Relaxed structures: MgAl2S4 on MoO3

In the stack, the two sheets are strained by up to about 3% to share a cell.

The stack (Al24Mg12Mo20O60S48), relaxed in r2SCAN+rVV10:
164
Lattice="7.3453 0 0 3.6726 19.2282 0 0 0 32.3251" pbc="T T F"
O 0.918 3.71 6.991
O 4.59 3.71 6.991
O 4.591 7.554 6.993
O 8.264 7.554 6.993
O 4.591 11.4 6.992
O 8.264 11.4 6.992
O 4.591 15.247 6.992
O 8.264 15.247 6.992
O 4.591 19.091 6.992
O 8.263 19.091 6.992
Mo 0.919 3.591 8.657
Mo 4.591 3.591 8.657
Mo 4.591 7.437 8.659
Mo 8.263 7.437 8.659
Mo 4.591 11.282 8.659
Mo 8.263 11.282 8.659
Mo 4.591 15.128 8.658
Mo 8.264 15.128 8.658
Mo 4.591 18.973 8.658
Mo 8.263 18.973 8.658
O 0.918 1.841 8.909
O 4.591 1.841 8.909
O 4.59 5.687 8.909
O 8.263 5.687 8.909
O 4.59 9.532 8.909
O 8.263 9.533 8.909
O 4.591 13.378 8.908
O 8.264 13.378 8.908
O 4.591 17.224 8.909
O 8.264 17.224 8.909
O 2.755 -0.001 9.21
O 6.427 -0.001 9.21
O 2.755 3.845 9.21
O 6.428 3.845 9.21
O 2.754 7.691 9.211
O 6.427 7.691 9.211
O 2.755 11.537 9.211
O 6.427 11.537 9.211
O 6.427 15.382 9.211
O 10.1 15.382 9.211
O 0.918 0.004 11.077
O 4.591 0.004 11.077
O 0.92 3.85 11.074
O 4.592 3.85 11.074
O 4.591 7.694 11.08
O 8.264 7.694 11.08
O 4.591 11.541 11.079
O 8.264 11.541 11.079
O 4.592 15.386 11.074
O 8.265 15.386 11.074
O 2.754 2.005 11.374
O 6.427 2.005 11.374
O 2.755 5.852 11.372
O 6.428 5.852 11.372
O 2.755 9.694 11.374
O 6.428 9.694 11.374
O 2.754 13.539 11.374
O 6.427 13.539 11.374
O 6.429 17.387 11.375
O 10.101 17.387 11.375
Mo 2.754 0.253 11.617
Mo 6.426 0.253 11.617
Mo 2.756 4.1 11.612
Mo 6.429 4.1 11.612
Mo 2.754 7.943 11.622
Mo 6.427 7.943 11.622
Mo 2.755 11.788 11.62
Mo 6.428 11.788 11.62
Mo 6.428 15.634 11.612
Mo 10.101 15.634 11.612
O 2.742 0.135 13.289
O 6.414 0.135 13.289
O 2.767 3.986 13.284
O 6.44 3.986 13.284
O 2.75 7.827 13.294
O 6.422 7.827 13.294
O 2.753 11.669 13.293
O 6.425 11.669 13.293
O 6.438 15.505 13.283
O 10.111 15.505 13.283
S 0.317 0.167 16.349
S 3.989 0.167 16.349
S 3.986 6.571 16.336
S 7.658 6.571 16.336
S 2.145 9.781 16.336
S 5.818 9.781 16.336
S 3.985 12.99 16.335
S 7.657 12.99 16.335
S 2.139 3.366 16.355
S 5.812 3.366 16.355
S 5.814 16.198 16.353
S 9.487 16.198 16.353
Al 2.149 1.236 17.286
Al 5.822 1.236 17.286
Al 3.98 4.441 17.281
Al 7.652 4.441 17.281
Al 2.147 7.647 17.273
Al 5.82 7.647 17.273
Al 3.983 10.855 17.277
Al 7.655 10.855 17.277
Al 5.82 14.06 17.277
Al 9.492 14.06 17.277
Al 3.981 17.266 17.285
Al 7.653 17.266 17.285
S 3.98 4.454 19.448
S 7.653 4.454 19.448
S 2.147 7.656 19.443
S 5.819 7.656 19.443
S 3.981 10.864 19.446
S 7.653 10.864 19.446
S 5.818 14.067 19.445
S 9.491 14.067 19.445
S 2.146 1.249 19.454
S 5.819 1.249 19.454
S 3.981 17.271 19.452
S 7.654 17.271 19.452
Mg 0.302 0.165 20.829
Mg 3.975 0.165 20.829
Mg 2.147 3.382 20.826
Mg 5.82 3.382 20.826
Mg 3.981 6.583 20.821
Mg 7.653 6.583 20.821
Mg 2.138 9.779 20.829
Mg 5.811 9.779 20.829
Mg 3.984 12.996 20.826
Mg 7.656 12.996 20.826
Mg 5.817 16.198 20.822
Mg 9.489 16.198 20.822
S 3.984 2.297 22.216
S 7.657 2.297 22.216
S 2.146 5.505 22.216
S 5.819 5.505 22.216
S 3.98 8.708 22.216
S 7.653 8.708 22.216
S 5.82 11.911 22.215
S 9.493 11.911 22.215
S 3.982 15.118 22.216
S 7.655 15.118 22.216
S 5.816 18.322 22.218
S 9.489 18.322 22.218
Al 3.986 2.305 24.372
Al 7.659 2.305 24.372
Al 2.146 5.509 24.374
Al 5.819 5.509 24.374
Al 3.982 8.714 24.373
Al 7.655 8.714 24.373
Al 5.822 11.919 24.371
Al 9.495 11.919 24.371
Al 3.983 15.123 24.374
Al 7.655 15.123 24.374
Al 5.819 18.328 24.374
Al 9.491 18.328 24.374
S 0.31 0.173 25.321
S 3.983 0.173 25.321
S 2.15 3.376 25.321
S 5.822 3.376 25.321
S 3.983 6.582 25.322
S 7.655 6.582 25.322
S 2.146 9.787 25.321
S 5.819 9.787 25.321
S 3.986 12.99 25.321
S 7.659 12.99 25.321
S 5.819 16.195 25.322
S 9.492 16.195 25.322
